Relaxed crystal structures

Pd3P2S8 (P-3m1), relaxed in r2SCAN:
{"group": "P-3m1", "cell": {"a": 7.057, "c": 7.317}, "sites": [["Pd", "3e", 0.5, 0, 0], ["P", "2d", "1/3", "2/3", 0.3256], ["S", "2d", "1/3", "2/3", 0.5865], ["S", "6i", 0.1833, 0.8167, 0.1805]]}

TiP2S6 (R3), relaxed in r2SCAN:
{"group": "R3", "cell": {"a": 6.057, "c": 19.914}, "sites": [["Ti", "3a", 0, 0, 0.1667], ["P", "3a", 0, 0, 0.4455], ["P", "3a", 0, 0, 0.5542], ["S", "9b", 0.2879, 0.9659, 0.086], ["S", "9b", 0.289, 0.3227, 0.2472]]}

TiP2Se3S3 (R3), relaxed in r2SCAN:
{"group": "R3", "cell": {"a": 6.241, "c": 20.459}, "sites": [["Ti", "3a", 0, 0, 0.1667], ["P", "3a", 0, 0, 0.4518], ["P", "3a", 0, 0, 0.5581], ["S", "9b", 0.2789, 0.9506, 0.0916], ["Se", "9b", 0.293, 0.3083, 0.2526]]}

TiP2Se3S3 (P-3), relaxed in r2SCAN:
{"group": "P-3", "cell": {"a": 6.242, "c": 13.686}, "sites": [["Ti", "2d", "2/3", "1/3", 0.2394], ["P", "2c", 0, 0, 0.1683], ["P", "2c", 0, 0, 0.3273], ["S", "6g", 0.9451, 0.2832, 0.1276], ["Se", "6g", 0.9587, 0.641, 0.3685]]}

TiP2Se3S3 (P-3), relaxed in r2SCAN:
{"group": "P-3", "cell": {"a": 6.235, "c": 13.928}, "sites": [["Ti", "2d", "1/3", "2/3", 0.2403], ["P", "2d", "2/3", "1/3", 0.1704], ["P", "2d", "2/3", "1/3", 0.3266], ["S", "6g", 0.6136, 0.6181, 0.1307], ["Se", "6g", 0.627, 0.9745, 0.3669]]}

TiP2Se3S3 (P1), relaxed in r2SCAN:
{"group": "P1", "cell": {"a": 6.261, "b": 6.21, "c": 7.666, "alpha": 112.41, "beta": 91.23, "gamma": 120.04}, "sites": [["Ti", "1a", 0, 0, 0], ["P", "1a", 0.2876, 0.5629, 0.845], ["P", "1a", 0.3861, 0.7807, 0.1631], ["Se", "1a", 0.2051, 0.8117, 0.7499], ["S", "1a", 0.9721, 0.1743, 0.7666], ["S", "1a", 0.6009, 0.566, 0.7746], ["Se", "1a", 0.3757, 0.4833, 0.2566], ["Se", "1a", 0.7756, 0.1505, 0.2498], ["S", "1a", 0.1158, 0.8669, 0.2313]]}

TiP2Se3S3 (P-1), relaxed in r2SCAN:
{"group": "P-1", "cell": {"a": 6.273, "b": 6.221, "c": 13.622, "alpha": 81.76, "beta": 94.3, "gamma": 120.06}, "sites": [["Ti", "2i", 0.4859, 0.7399, 0.245], ["P", "2i", 0.8254, 0.4269, 0.1672], ["P", "2i", 0.815, 0.3896, 0.3285], ["Se", "2i", 0.7727, 0.749, 0.1175], ["S", "2i", 0.5381, 1.1009, 0.1276], ["S", "2i", 0.1627, 0.488, 0.1313], ["Se", "2i", 0.7687, 1.0161, 0.3763], ["Se", "2i", 0.1762, 0.6889, 0.3718], ["S", "2i", 0.5231, 0.4234, 0.3627]]}
